Relaxed structures from a DFT study of the reaction SiH4* + F* → SiH3* + HF* on Mo(110) precovered with 10.7 F per nm²

They can include metastable forms and reference structures, such as a clean host or a free molecule. Learned potentials proposed many of the starting structures, and made any amorphous part.

A slab (F12Mo64), relaxed in rev-vdW-DF2 with the first 32 atoms held:
76
Lattice="10.9074 0 0 -3.6358 10.2836 0 0 0 25" pbc="T T F"
Mo 0 0 6
Mo 2.727 0 6
Mo 5.454 0 6
Mo 8.181 0 6
Mo -0.909 2.571 6
Mo 1.818 2.571 6
Mo 4.545 2.571 6
Mo 7.272 2.571 6
Mo -1.818 5.142 6
Mo 0.909 5.142 6
Mo 3.636 5.142 6
Mo 6.363 5.142 6
Mo -2.727 7.713 6
Mo 0 7.713 6
Mo 2.727 7.713 6
Mo 5.454 7.713 6
Mo 0.909 1.285 8.226
Mo 3.636 1.285 8.226
Mo 6.363 1.285 8.226
Mo 9.089 1.285 8.226
Mo 0 3.856 8.226
Mo 2.727 3.856 8.226
Mo 5.454 3.856 8.226
Mo 8.181 3.856 8.226
Mo -0.909 6.427 8.226
Mo 1.818 6.427 8.226
Mo 4.545 6.427 8.226
Mo 7.272 6.427 8.226
Mo -1.818 8.998 8.226
Mo 0.909 8.998 8.226
Mo 3.636 8.998 8.226
Mo 6.363 8.998 8.226
Mo 10.88 0.002 10.441
Mo 9.98 2.56 10.448
Mo 3.607 5.144 10.424
Mo 9.082 5.147 10.442
Mo 2.73 7.697 10.449
Mo 8.156 7.73 10.417
Mo -0.899 10.274 10.431
Mo 1.809 10.273 10.432
Mo 7.313 2.545 10.512
Mo 1.817 2.565 10.509
Mo 4.526 2.567 10.453
Mo 0.943 5.11 10.529
Mo 6.399 5.126 10.476
Mo 0.044 7.686 10.46
Mo 5.474 7.701 10.51
Mo 4.561 10.256 10.553
Mo 5.378 3.941 12.52
Mo -0.965 6.504 12.503
Mo -1.772 9.033 12.515
Mo 6.296 1.247 12.608
Mo 0.915 1.279 12.553
Mo -0.085 3.858 12.605
Mo 4.599 6.401 12.56
Mo 0.871 8.993 12.616
Mo 3.561 8.99 12.596
Mo 3.764 1.209 12.667
Mo 9.238 1.291 12.81
Mo 8.304 3.84 12.777
Mo 2.925 3.896 12.825
Mo 1.932 6.429 12.779
Mo 7.413 6.429 12.777
Mo 6.568 9.022 12.82
F 1.093 2.871 14.042
F 6.386 2.902 14.022
F 0.148 5.554 14.011
F 7.435 0.303 14.073
F 4.676 7.946 14.051
F 3.552 2.418 14.312
F 1.611 7.923 14.276
F 9.951 0.069 14.389
F 8.939 2.603 14.38
F 7.896 5.145 14.353
F 2.65 5.243 14.388
F 7.185 7.736 14.373
